Relaxed structures from a DFT study of an N vacancy near the interface of SiO2 on the polar faces of GaN

They can include metastable forms and reference structures, such as a clean host or a free molecule. Learned potentials proposed many of the starting structures, and made any amorphous part.

A periodic cell (Ga158H12N149O146Si66, charge -1), relaxed in HSE06:
531
Lattice="11.0371 11.4701 0 -11.9201 11.4701 0 0.483 -0.349 25.1699" pbc="T T T"
N 2.301 8.866 0.446
N -3.022 7.221 0.513
N -9.178 8.864 0.453
N -3.462 18.692 0.504
N -6.888 11.126 0.62
N 4.588 11.131 0.616
N -2.104 4.199 0.708
N 3.22 5.748 0.723
N 0.115 6.497 0.725
N -6.071 8.023 0.704
N 5.409 8.025 0.698
N -2.543 15.671 0.71
N 2.776 17.218 0.729
N -0.326 17.966 0.729
N -0.773 9.581 0.833
N 7.716 10.365 0.848
N -5.675 16.365 0.753
N 5.799 16.366 0.755
N -1.213 21.049 0.835
N -1.173 1.204 0.915
N 1.004 3.484 0.856
N -3.762 10.362 0.852
N -10.034 11.944 0.86
N 1.443 11.946 0.856
N -1.613 12.676 0.917
N -4.727 13.409 0.91
N 6.747 13.412 0.907
N 0.562 14.955 0.863
N -7.814 14.205 0.974
N 3.659 14.208 0.977
Ga -7.41 9.361 1.237
Ga 4.07 9.364 1.227
Ga -3.473 5.449 1.271
Ga 1.877 7.078 1.272
Ga -1.228 7.753 1.262
Ga -4.284 8.559 1.337
Ga 7.198 8.559 1.33
Ga -10.454 10.102 1.334
Ga 1.024 10.105 1.325
Ga -3.91 16.922 1.271
Ga 1.434 18.547 1.282
Ga -1.669 19.222 1.264
Ga -2.51 2.448 1.443
Ga 2.759 4.009 1.442
Ga -0.362 4.755 1.369
Ga 4.994 6.216 1.378
Ga -5.165 11.596 1.398
Ga 6.312 11.598 1.393
Ga -8.205 12.367 1.365
Ga 3.27 12.37 1.366
Ga -2.949 13.92 1.449
Ga -0.803 16.227 1.378
Ga 4.548 17.685 1.388
Ga 0.558 1.718 1.505
Ga -2.03 10.905 1.502
Ga 9.45 10.902 1.499
Ga 0.116 13.19 1.51
Ga -6.046 14.67 1.533
Ga 5.428 14.671 1.536
Ga 2.314 15.483 1.455
N -1.239 7.79 3.247
N -7.399 9.329 3.231
N 4.082 9.333 3.222
N -1.679 19.259 3.248
N -0.343 4.738 3.322
N -3.434 5.511 3.259
N 4.978 6.269 3.315
N 1.889 7.061 3.251
N -4.301 8.549 3.285
N 7.183 8.548 3.28
N 1.012 10.086 3.284
N 6.299 11.606 3.347
N -8.249 12.373 3.338
N 3.225 12.377 3.341
N -0.783 16.211 3.329
N -3.868 16.982 3.26
N 4.528 17.739 3.326
N 1.444 18.529 3.259
N 0.572 21.551 3.291
N 0.574 1.692 3.42
N 2.758 3.992 3.372
N -2.072 10.86 3.421
N 9.409 10.858 3.419
N -5.178 11.603 3.353
N 0.131 13.166 3.427
N -2.977 13.924 3.396
N 8.498 13.923 3.391
N -6.06 14.675 3.443
N 5.412 14.677 3.446
N 2.311 15.466 3.384
Ga 0.11 6.537 3.906
Ga -2.984 7.274 3.942
Ga -6.077 8.061 3.936
Ga 5.405 8.063 3.923
Ga -9.142 8.822 3.95
Ga 2.338 8.831 3.933
Ga -0.333 18.008 3.923
Ga -3.419 18.746 3.949
Ga -1.2 1.185 4.023
Ga 0.99 3.488 3.999
Ga -2.116 4.256 3.965
Ga -5.178 5.013 3.99
Ga 3.207 5.784 3.95
Ga -0.747 9.555 3.95
Ga -3.853 10.327 3.979
Ga 7.626 10.329 3.97
Ga -6.945 11.09 3.97
Ga 4.533 11.095 3.965
Ga -10.018 11.86 3.969
Ga 1.458 11.864 3.974
Ga -1.641 12.655 4.034
Ga -4.738 13.384 4.017
Ga 6.736 13.386 4.013
Ga -7.845 14.163 4.007
Ga 3.627 14.167 4.015
Ga 0.543 14.963 4.016
Ga -2.551 15.727 3.976
Ga -5.611 16.481 3.984
Ga 2.756 17.259 3.975
Ga -1.189 21.021 3.959
N 0.986 3.474 5.925
N -2.123 4.259 5.91
N 3.218 5.774 5.892
N 0.114 6.533 5.874
N -2.988 7.287 5.9
N -6.068 8.057 5.904
N 5.411 8.061 5.89
N -9.142 8.823 5.905
N 2.337 8.84 5.89
N -0.744 9.566 5.899
N -3.856 10.33 5.93
N 7.62 10.337 5.917
N -6.945 11.095 5.929
N 4.531 11.102 5.924
N -10.034 11.864 5.914
N 1.438 11.866 5.923
N -4.755 13.394 5.948
N 6.716 13.399 5.944
N 0.536 14.951 5.942
N -2.554 15.726 5.921
N -5.625 16.482 5.927
N 5.843 16.486 5.933
N 2.759 17.25 5.919
N -0.333 18.005 5.885
N -3.422 18.759 5.909
N -1.185 21.032 5.906
N -1.644 12.643 5.974
N 9.833 12.648 5.962
N -7.852 14.173 5.952
N 3.616 14.179 5.961
Ga -0.345 4.741 6.527
Ga 1.894 7.048 6.499
Ga -1.223 7.8 6.535
Ga -2.077 10.829 6.549
Ga 9.402 10.831 6.539
Ga -2.989 13.935 6.545
Ga 8.483 13.934 6.533
Ga 0.584 1.681 6.563
Ga 2.74 4.003 6.554
Ga -3.443 5.519 6.593
Ga 4.975 6.281 6.569
Ga -4.307 8.555 6.575
Ga 7.174 8.561 6.559
Ga -7.384 9.315 6.585
Ga 4.099 9.322 6.57
Ga 1.001 10.094 6.572
Ga -5.177 11.607 6.573
Ga 6.301 11.611 6.566
Ga -8.279 12.371 6.559
Ga 3.195 12.376 6.56
Ga 0.14 13.162 6.582
Ga -6.07 14.695 6.558
Ga 5.398 14.699 6.561
Ga 2.285 15.479 6.581
Ga -0.783 16.228 6.571
Ga -3.874 16.984 6.594
Ga 4.518 17.752 6.588
Ga 1.425 18.513 6.561
Ga -1.653 19.266 6.574
Ga 0.568 21.561 6.573
N 1.915 7.052 8.423
N 0.595 1.677 8.514
N 2.708 4.016 8.49
N -0.353 4.721 8.466
N 4.979 6.278 8.53
N -1.233 7.802 8.484
N -4.3 8.559 8.537
N 7.174 8.573 8.519
N 4.109 9.324 8.541
N -10.456 10.105 8.522
N 1 10.1 8.542
N -2.059 10.813 8.494
N 9.414 10.83 8.472
N -5.168 11.612 8.525
N 6.306 11.619 8.519
N -8.283 12.38 8.505
N 3.185 12.38 8.506
N 0.151 13.156 8.532
N -3.008 13.929 8.465
N 8.46 13.938 8.454
N -6.082 14.703 8.502
N 5.381 14.707 8.504
N 2.248 15.49 8.514
N -0.795 16.215 8.502
N 4.516 17.748 8.548
N 1.418 18.514 8.492
N -1.675 19.278 8.527
N -3.468 5.516 8.552
N -7.369 9.316 8.555
N -3.896 16.979 8.55
Ga 0.145 6.526 8.988
Ga -1.663 12.65 9.015
Ga 9.811 12.655 9.003
Ga -2.124 4.23 9.122
Ga 2.315 8.803 9.131
Ga 7.666 10.353 9.149
Ga -6.946 11.134 9.128
Ga 4.531 11.142 9.12
Ga -4.759 13.422 9.134
Ga 6.706 13.43 9.125
Ga -7.877 14.205 9.059
Ga 3.581 14.212 9.066
Ga -3.432 18.763 9.143
Ga 0.963 3.465 9.179
Ga 3.202 5.778 9.166
Ga -2.985 7.287 9.196
Ga -6.039 8.029 9.213
Ga 5.444 8.035 9.198
Ga -0.745 9.547 9.2
Ga -3.82 10.343 9.167
Ga -10.024 11.871 9.223
Ga 1.448 11.877 9.224
Ga 0.496 14.96 9.241
Ga -2.541 15.696 9.154
Ga -5.661 16.46 9.234
Ga 5.799 16.463 9.243
Ga 2.731 17.254 9.206
Ga -0.348 17.994 9.201
Ga 1.864 20.267 9.156
Ga -1.171 21.043 9.212
N 0.209 6.528 10.85
N -1.695 12.651 10.889
N 9.766 12.707 10.875
N -7.932 14.244 10.941
N 3.524 14.238 10.947
O -3.696 18.694 11.037
N -2.139 4.226 11.057
N 3.212 5.772 11.086
N 2.347 8.806 11.075
N -3.749 10.364 11.111
N 7.735 10.368 11.098
N -6.951 11.149 11.108
N 4.521 11.158 11.101
N -4.798 13.42 11.081
N 6.666 13.437 11.071
N -2.582 15.674 11.06
N 2.75 17.246 11.126
N -0.331 17.991 11.067
N 1.913 20.269 11.098
N -1.079 21.128 11.134
N 0.887 3.445 11.195
N -2.985 7.272 11.171
N -6.014 8.052 11.23
N 5.444 8.066 11.212
N -0.701 9.482 11.23
N 0.421 14.91 11.229
N -5.721 16.424 11.248
N -9.975 11.924 11.269
N 1.477 11.873 11.275
N 5.758 16.431 11.253
Ga -7.376 9.339 11.474
Ga 4.094 9.353 11.457
Ga -0.387 4.852 11.583
Ga 9.551 10.943 11.623
Ga 0.422 1.585 11.689
Ga -1.145 7.6 11.651
Ga -1.949 10.907 11.661
Ga -5.129 11.628 11.702
Ga 6.348 11.638 11.683
Ga -8.171 12.531 11.722
Ga 3.287 12.526 11.724
Ga -0.01 13.064 11.676
Ga -2.996 13.89 11.669
Ga 8.462 13.908 11.656
Ga -6.201 14.588 11.711
Ga 5.253 14.595 11.715
Ga -3.912 16.884 11.736
Ga 2.706 4.004 11.775
Ga -3.477 5.456 11.771
Ga 1.879 7.005 11.764
Ga 2.226 15.473 11.794
Ga 1.384 18.467 11.82
Ga 4.901 6.271 11.932
Ga -4.228 8.619 11.876
Ga 7.216 8.647 11.871
Ga 1.073 10.04 11.913
Ga -10.383 10.083 11.886
Ga -0.873 16.336 11.94
Ga 4.44 17.735 11.96
Ga -1.484 19.324 12.29
O -0.855 6.06 13.036
O 10.54 11.859 13.149
O -0.952 11.74 13.157
O -7.017 13.514 13.191
O 4.412 13.516 13.199
H 2.712 3.935 13.306
H 1.67 6.932 13.279
H 2.285 15.397 13.323
O -5.263 11.295 13.443
O 6.208 11.359 13.431
O -2.952 13.4 13.421
O 8.499 13.487 13.42
H 1.254 18.408 13.354
O -3.554 16.885 13.48
O -3.275 5.276 13.558
O -9.931 9.816 13.631
O -4.091 8.92 13.671
O 7.301 8.949 13.656
O 1.488 9.746 13.65
O 4.804 6.345 13.757
O 4.366 17.8 13.791
Si -2.045 16.831 14.078
Si -1.855 5.57 14.229
Si -2.065 12.339 14.239
Si 9.392 12.415 14.215
Si -4.396 10.34 14.394
Si 7.066 10.384 14.371
O -2.961 11.073 14.736
O 8.517 11.116 14.673
Si -6.902 13.883 14.792
Si 4.491 13.89 14.799
O -5.754 15.051 14.838
O -1.267 4.254 14.934
O -8.259 8.078 14.881
O 3.19 8.057 14.891
Si -9.045 9.491 14.917
Si 2.396 9.463 14.931
O 5.606 15.086 14.863
O -7.891 10.638 14.977
O 3.549 10.615 14.959
O -1.921 15.526 15.045
Si 3.964 6.654 15.096
Si 3.498 18.121 15.112
O -1.988 18.056 15.204
O 2.841 5.482 15.325
O -1.854 6.804 15.275
O -8.34 14.403 15.311
O 3.048 14.389 15.325
O 2.359 16.96 15.324
O -0.889 1.677 15.443
O -1.267 13.03 15.464
O 1.03 3.464 15.674
O -5.343 10.234 15.717
O 6.12 10.274 15.698
O -6.462 12.66 15.739
O 4.947 12.666 15.738
O 0.512 14.969 15.674
Si -0.545 3.193 15.907
Si 2.536 4.009 15.913
Si 2.023 15.493 15.915
O -4.116 5.823 16.021
Si -6.704 11.074 15.986
Si 4.734 11.073 15.967
Si -1.03 14.562 15.954
O -4.368 17.205 15.972
Si -5.026 15.717 16.132
Si 6.341 15.761 16.14
O 1.54 9.507 16.289
Si -3.144 18.254 16.311
O 1.15 20.99 16.282
Si -2.957 6.907 16.437
O -6.686 6.742 16.534
O 4.858 6.769 16.483
O 8.424 8.377 16.508
O -3.282 8.48 16.68
O 7.49 14.759 16.655
O -4 14.638 16.75
O -0.964 9.816 16.862
O -1.332 21.351 16.862
O -6.215 15.902 17.226
O 5.203 15.871 17.292
O -1.102 3.336 17.439
Si 9.104 9.543 17.416
O 2.668 4.083 17.498
Si 0.511 9.543 17.503
Si -2.44 9.606 17.5
O -7.196 10.797 17.501
O 4.23 10.776 17.476
O -1.533 14.666 17.511
O 2.164 15.574 17.501
Si 0.133 21.045 17.5
O 8.132 10.831 17.605
O -3.337 10.935 17.715
Si 5.36 5.914 17.787
Si 4.849 17.361 17.843
O -2.664 17.839 17.808
O -2.355 6.402 17.85
Si -2.634 3.154 17.993
Si -3.067 14.586 18.077
O 0.554 8.13 18.317
O 0.148 19.633 18.318
O -10.458 10.781 18.505
O 0.932 10.755 18.51
O 6.7 6.408 18.601
O -4.854 6.365 18.689
O 8.162 13.2 18.694
Si 2.829 4.845 18.89
O 4.153 5.785 18.857
Si 7.607 11.696 18.888
O -3.327 13.235 18.909
Si 2.321 16.307 18.908
O 3.644 17.247 18.907
Si -3.321 5.896 19.05
O -2.077 9.142 19.014
Si 4.468 11.248 19.005
Si -7.008 11.258 19.037
Si -3.879 11.73 19.035
Si -3.694 17.402 18.983
O -2.509 20.577 18.955
O -3.101 4.285 19.071
O 6.021 11.668 19.082
O -3.511 15.791 19.075
O 1.542 5.779 19.193
O -5.465 11.683 19.193
O 1.047 17.251 19.22
O -7.88 12.601 19.298
O 3.606 12.593 19.291
Si 1.033 7.257 19.598
Si 0.589 18.751 19.607
O 2.975 3.638 19.935
O 2.488 15.086 19.93
O -7.431 10.017 20.016
O 4.058 10.012 20.001
Si -10.675 11.309 20.026
Si 0.779 11.295 20.035
O 8.199 11.03 20.247
O 1.235 12.833 20.247
O 1.681 1.382 20.26
O 2.297 8.015 20.255
Si 9.473 10.048 20.28
Si 2.713 13.534 20.271
Si -8.758 13.551 20.28
O 1.863 19.485 20.272
O -2.835 6.549 20.439
Si -2.007 10.047 20.36
O -3.298 11.006 20.37
O 10.737 11.047 20.389
O -3.26 18.063 20.387
O -0.753 11.056 20.464
O -0.208 7.058 20.648
O -0.651 18.591 20.657
Si 2.898 9.351 20.938
Si -8.587 9.356 20.955
O -9.775 10.447 21.047
O 1.709 10.438 21.031
Si -1.675 7.301 21.285
Si -2.131 18.812 21.265
O -2.419 20.4 21.43
O -1.938 8.889 21.466
O 3.518 13.646 21.664
O -7.959 13.65 21.677
O -6.563 11.512 22.36
O 4.911 11.513 22.355
O -8.223 8.934 22.488
O 3.255 8.926 22.471
O -1.824 6.73 22.821
Si -7.088 12.947 22.819
Si 4.388 12.949 22.811
O -2.282 18.222 22.793
O -5.734 8.962 23.431
O 5.735 8.968 23.429
O 4.932 4.499 23.506
O 1.137 7.652 23.523
O 4.487 15.966 23.511
O 0.696 19.122 23.529
O -1.685 2.242 23.623
O -3.116 4.412 23.646
O -0.414 4.601 23.558
O 2.338 5.052 23.568
O -5.885 13.723 23.584
O -2.125 13.718 23.623
O 5.593 13.722 23.576
O -3.556 15.891 23.646
O -0.864 16.086 23.555
O 1.895 16.52 23.573
O -4.498 6.575 23.668
O 6.976 6.578 23.661
O 0.679 12.657 23.746
O 1.123 1.187 23.75
O 4.277 6.925 23.818
O -3.137 8.645 23.822
O 8.332 8.648 23.819
Si 2.303 8.705 23.787
Ga -5.874 10.7 23.801
O -1.57 10.665 23.841
Ga 5.605 10.707 23.797
O 9.912 10.662 23.84
O -4.131 11.227 23.826
O 7.349 11.23 23.82
O 3.838 18.393 23.823
Si 1.859 20.176 23.799
Ga 0.773 5.903 23.937
Si -2.944 7.06 23.941
O -9.824 10.205 23.885
O 1.665 10.207 23.876
Ga 0.334 17.374 23.942
Si -3.389 18.533 23.929
O -8.221 12.508 23.961
O 3.255 12.517 23.956
Ga -5.315 15.483 23.973
Ga 6.161 15.481 23.976
Ga -0.622 0.901 24.113
Si -1.685 3.778 24.056
Si 3.784 5.395 24.098
Si -5.737 7.563 24.107
Si 5.739 7.567 24.101
Ga -1.066 12.374 24.114
Si -2.126 15.254 24.057
Si 3.341 16.864 24.105
Si -3.032 10.173 24.256
Si 8.447 10.175 24.251
Si -9.605 11.751 24.273
Si 1.874 11.755 24.269
H 1.497 3.079 25.005
H -0.346 9.354 24.989
H 1.058 14.553 25.012
H -0.782 20.822 24.991
H -4.273 13.024 25.056
H 7.199 13.029 25.053
H -7.25 13.872 25.13
H 4.217 13.877 25.133
